Relaxed structures: Ti3TaGa2N2

In Ti3TaGa2N2, one Ti atom in 12 (site 2 of 3) was replaced by Mn, Sn or W. All runs used one cell of 32 atoms, in which the atoms and the lattice relaxed.

Ti3TaGa2N2 (P3m1), relaxed in r2SCAN+rVV10:
{"group": "P3m1", "cell": {"a": 2.992, "c": 13.411}, "sites": [["Ga", "1a", 0, 0, 0.3448], ["Ga", "1b", "1/3", "2/3", 0.8373], ["N", "1c", "2/3", "1/3", 0.0815], ["N", "1c", "2/3", "1/3", 0.5909], ["Ta", "1b", "1/3", "2/3", 0.1801], ["Ti", "1a", 0, 0, 0.6767], ["Ti", "1a", 0, 0, 0.9972], ["Ti", "1b", "1/3", "2/3", 0.5043]]}

Ti3TaGa2N2 (P3m1), relaxed in HISS:
{"group": "P3m1", "cell": {"a": 2.974, "c": 13.396}, "sites": [["Ga", "1a", 0, 0, 0.3451], ["Ga", "1b", "1/3", "2/3", 0.8373], ["N", "1c", "2/3", "1/3", 0.0803], ["N", "1c", "2/3", "1/3", 0.5914], ["Ta", "1b", "1/3", "2/3", 0.1793], ["Ti", "1a", 0, 0, 0.6764], ["Ti", "1a", 0, 0, 0.9974], ["Ti", "1b", "1/3", "2/3", 0.5054]]}

Mn substituting for Ti (site 2 of 3) in Ti3TaGa2N2 (P3m1), 1 in 12, spin-polarized, relaxed in r2SCAN:
{"group": "P3m1", "cell": {"a": 6.003, "c": 13.409}, "sites": [["Ga", "1a", 0, 0, 0.1636], ["Ga", "1b", "1/3", "2/3", 0.6549], ["Ga", "3d", 0.003, 0.5015, 0.1633], ["Ga", "3d", 0.3355, 0.1678, 0.6548], ["Mn", "1b", "1/3", "2/3", 0.3189], ["N", "1c", "2/3", "1/3", 0.4082], ["N", "1c", "2/3", "1/3", 0.9184], ["N", "3d", 0.1643, 0.3286, 0.4101], ["N", "3d", 0.1663, 0.3326, 0.9187], ["Ta", "1a", 0, 0, 0.8199], ["Ta", "3d", 0.5, 0.0001, 0.8201], ["Ti", "1a", 0, 0, 0.4971], ["Ti", "1b", "1/3", "2/3", 0.0011], ["Ti", "3d", 0.0015, 0.5008, 0.494], ["Ti", "3d", 0.3327, 0.1664, 0.3245], ["Ti", "3d", 0.3337, 0.1668, 0.0035]]}

Mn substituting for Ti (site 2 of 3) in Ti3TaGa2N2 (P3m1), 1 in 12, spin-polarized, relaxed in PBEsol:
{"group": "P3m1", "cell": {"a": 5.966, "c": 13.284}, "sites": [["Ga", "1a", 0, 0, 0.1633], ["Ga", "1b", "1/3", "2/3", 0.6545], ["Ga", "3d", 0.0116, 0.5058, 0.1649], ["Ga", "3d", 0.3347, 0.1674, 0.6542], ["Mn", "1b", "1/3", "2/3", 0.3248], ["N", "1c", "2/3", "1/3", 0.4079], ["N", "1c", "2/3", "1/3", 0.9189], ["N", "3d", 0.1654, 0.3308, 0.4086], ["N", "3d", 0.1659, 0.3319, 0.9189], ["Ta", "1a", 0, 0, 0.8209], ["Ta", "3d", 0.5002, 0.0004, 0.821], ["Ti", "1a", 0, 0, 0.4951], ["Ti", "1b", "1/3", "2/3", 0.9999], ["Ti", "3d", 0.0017, 0.5008, 0.4929], ["Ti", "3d", 0.3334, 0.1667, 0.3234], ["Ti", "3d", 0.3339, 0.167, 0.0041]]}

Mn substituting for Ti (site 2 of 3) in Ti3TaGa2N2 (P3m1), 1 in 12, spin-polarized, relaxed in r2SCAN+rVV10:
{"group": "P3m1", "cell": {"a": 5.988, "c": 13.375}, "sites": [["Ga", "1a", 0, 0, 0.1636], ["Ga", "1b", "1/3", "2/3", 0.6548], ["Ga", "3d", 0.0037, 0.5019, 0.1634], ["Ga", "3d", 0.3355, 0.1678, 0.6547], ["Mn", "1b", "1/3", "2/3", 0.3189], ["N", "1c", "2/3", "1/3", 0.4082], ["N", "1c", "2/3", "1/3", 0.9186], ["N", "3d", 0.1644, 0.3288, 0.41], ["N", "3d", 0.1663, 0.3325, 0.9188], ["Ta", "1a", 0, 0, 0.8197], ["Ta", "3d", 0.5, 0.0001, 0.82], ["Ti", "1a", 0, 0, 0.4972], ["Ti", "1b", "1/3", "2/3", 0.0013], ["Ti", "3d", 0.0015, 0.5007, 0.4941], ["Ti", "3d", 0.3328, 0.1664, 0.3241], ["Ti", "3d", 0.3337, 0.1668, 0.0039]]}

Mn substituting for Ti (site 2 of 3) in Ti3TaGa2N2 (P3m1), 1 in 12, spin-polarized, relaxed in HSE06:
{"group": "P3m1", "cell": {"a": 5.99, "c": 13.428}, "sites": [["Ga", "1a", 0, 0, 0.1635], ["Ga", "1b", "1/3", "2/3", 0.655], ["Ga", "3d", 0.336, 0.168, 0.6552], ["Ga", "3d", 0.5013, 0.0027, 0.1619], ["Mn", "1b", "1/3", "2/3", 0.3158], ["N", "1c", "2/3", "1/3", 0.4084], ["N", "1c", "2/3", "1/3", 0.9188], ["N", "3d", 0.1631, 0.3262, 0.4109], ["N", "3d", 0.1666, 0.3331, 0.9192], ["Ta", "1a", 0, 0, 0.8207], ["Ta", "3d", 0.0001, 0.5001, 0.8211], ["Ti", "1a", 0, 0, 0.4979], ["Ti", "1b", "1/3", "2/3", 0.0007], ["Ti", "3d", 0.0014, 0.5007, 0.4933], ["Ti", "3d", 0.3322, 0.1661, 0.3261], ["Ti", "3d", 0.3334, 0.1667, 0.0018]]}

Sn substituting for Ti (site 2 of 3) in Ti3TaGa2N2 (P3m1), 1 in 12, relaxed in PBEsol:
{"group": "P3m1", "cell": {"a": 5.995, "c": 13.561}, "sites": [["Ga", "1a", 0, 0, 0.1636], ["Ga", "1b", "1/3", "2/3", 0.6576], ["Ga", "3d", 0.3363, 0.1681, 0.658], ["Ga", "3d", 0.5191, 0.0382, 0.1515], ["N", "1c", "2/3", "1/3", 0.4137], ["N", "1c", "2/3", "1/3", 0.9156], ["N", "3d", 0.1636, 0.3271, 0.4209], ["N", "3d", 0.168, 0.336, 0.9162], ["Sn", "1b", "1/3", "2/3", 0.2845], ["Ta", "1a", 0, 0, 0.8201], ["Ta", "3d", 0.0008, 0.5004, 0.8211], ["Ti", "1a", 0, 0, 0.5033], ["Ti", "1b", "1/3", "2/3", 0.0029], ["Ti", "3d", 0.0001, 0.5001, 0.499], ["Ti", "3d", 0.3292, 0.1646, 0.3326], ["Ti", "3d", 0.3297, 0.1648, 0.9968]]}

Sn substituting for Ti (site 2 of 3) in Ti3TaGa2N2 (P3m1), 1 in 12, relaxed in r2SCAN+rVV10:
{"group": "P3m1", "cell": {"a": 6.003, "c": 13.637}, "sites": [["Ga", "1a", 0, 0, 0.1635], ["Ga", "1b", "1/3", "2/3", 0.6576], ["Ga", "3d", 0.3373, 0.1687, 0.6581], ["Ga", "3d", 0.5204, 0.0408, 0.1514], ["N", "1c", "2/3", "1/3", 0.4136], ["N", "1c", "2/3", "1/3", 0.9158], ["N", "3d", 0.1628, 0.3256, 0.422], ["N", "3d", 0.1682, 0.3364, 0.9165], ["Sn", "1b", "1/3", "2/3", 0.2806], ["Ta", "1a", 0, 0, 0.819], ["Ta", "3d", 0.0009, 0.5005, 0.8201], ["Ti", "1a", 0, 0, 0.5045], ["Ti", "1b", "1/3", "2/3", 0.0051], ["Ti", "3d", 0.0006, 0.5003, 0.4994], ["Ti", "3d", 0.328, 0.164, 0.3318], ["Ti", "3d", 0.3293, 0.1646, 0.9974]]}

W substituting for Ti (site 2 of 3) in Ti3TaGa2N2 (P3m1), 1 in 12, relaxed in r2SCAN:
{"group": "P3m1", "cell": {"a": 5.986, "c": 13.465}, "sites": [["Ga", "1a", 0, 0, 0.1614], ["Ga", "1b", "1/3", "2/3", 0.6553], ["Ga", "3d", 0.0004, 0.5002, 0.1627], ["Ga", "3d", 0.3338, 0.1669, 0.6551], ["N", "1c", "2/3", "1/3", 0.4092], ["N", "1c", "2/3", "1/3", 0.9185], ["N", "3d", 0.1647, 0.3294, 0.411], ["N", "3d", 0.1664, 0.3327, 0.9183], ["Ta", "1a", 0, 0, 0.8201], ["Ta", "3d", 0.5001, 0.0002, 0.8199], ["Ti", "1a", 0, 0, 0.4962], ["Ti", "1b", "1/3", "2/3", 0.0014], ["Ti", "3d", 0.0003, 0.5001, 0.4958], ["Ti", "3d", 0.3335, 0.1667, 0.0033], ["Ti", "3d", 0.334, 0.167, 0.323], ["W", "1b", "1/3", "2/3", 0.3199]]}

W substituting for Ti (site 2 of 3) in Ti3TaGa2N2 (P3m1), 1 in 12, relaxed in PBEsol:
{"group": "P3m1", "cell": {"a": 5.966, "c": 13.354}, "sites": [["Ga", "1a", 0, 0, 0.1616], ["Ga", "1b", "1/3", "2/3", 0.6552], ["Ga", "3d", 0.0009, 0.5004, 0.1626], ["Ga", "3d", 0.334, 0.167, 0.6551], ["N", "1c", "2/3", "1/3", 0.4094], ["N", "1c", "2/3", "1/3", 0.9183], ["N", "3d", 0.1645, 0.3291, 0.4108], ["N", "3d", 0.1663, 0.3326, 0.9181], ["Ta", "1a", 0, 0, 0.8209], ["Ta", "3d", 0.5001, 0.0002, 0.8207], ["Ti", "1a", 0, 0, 0.4957], ["Ti", "1b", "1/3", "2/3", 0.0009], ["Ti", "3d", 0.0001, 0.5, 0.4953], ["Ti", "3d", 0.3335, 0.1668, 0.0027], ["Ti", "3d", 0.3341, 0.1671, 0.3235], ["W", "1b", "1/3", "2/3", 0.3213]]}

W substituting for Ti (site 2 of 3) in Ti3TaGa2N2 (P3m1), 1 in 12, relaxed in r2SCAN+rVV10:
{"group": "P3m1", "cell": {"a": 5.971, "c": 13.436}, "sites": [["Ga", "1a", 0, 0, 0.1615], ["Ga", "1b", "1/3", "2/3", 0.6553], ["Ga", "3d", 0.3338, 0.1669, 0.6551], ["Ga", "3d", 0.5, 0, 0.1626], ["N", "1c", "2/3", "1/3", 0.4092], ["N", "1c", "2/3", "1/3", 0.9185], ["N", "3d", 0.1647, 0.3295, 0.411], ["N", "3d", 0.1664, 0.3328, 0.9183], ["Ta", "1a", 0, 0, 0.8199], ["Ta", "3d", 0.5001, 0.0002, 0.8197], ["Ti", "1a", 0, 0, 0.4964], ["Ti", "1b", "1/3", "2/3", 0.0018], ["Ti", "3d", 0.0003, 0.5001, 0.4961], ["Ti", "3d", 0.3335, 0.1668, 0.0035], ["Ti", "3d", 0.334, 0.167, 0.3228], ["W", "1b", "1/3", "2/3", 0.3197]]}

W substituting for Ti (site 2 of 3) in Ti3TaGa2N2 (P3m1), 1 in 12, relaxed in HSE06:
{"group": "P3m1", "cell": {"a": 5.965, "c": 13.46}, "sites": [["Ga", "1a", 0, 0, 0.1611], ["Ga", "1b", "1/3", "2/3", 0.6551], ["Ga", "3d", 0.334, 0.167, 0.6549], ["Ga", "3d", 0.5002, 0.0004, 0.1627], ["N", "1c", "2/3", "1/3", 0.4089], ["N", "1c", "2/3", "1/3", 0.9189], ["N", "3d", 0.1643, 0.3286, 0.4111], ["N", "3d", 0.1664, 0.3327, 0.9189], ["Ta", "1a", 0, 0, 0.8209], ["Ta", "3d", 0.5001, 0.0002, 0.8207], ["Ti", "1a", 0, 0, 0.4954], ["Ti", "1b", "1/3", "2/3", 0.0006], ["Ti", "3d", 0.0007, 0.5003, 0.4949], ["Ti", "3d", 0.3337, 0.1668, 0.0027], ["Ti", "3d", 0.3339, 0.1669, 0.3237], ["W", "1b", "1/3", "2/3", 0.3201]]}
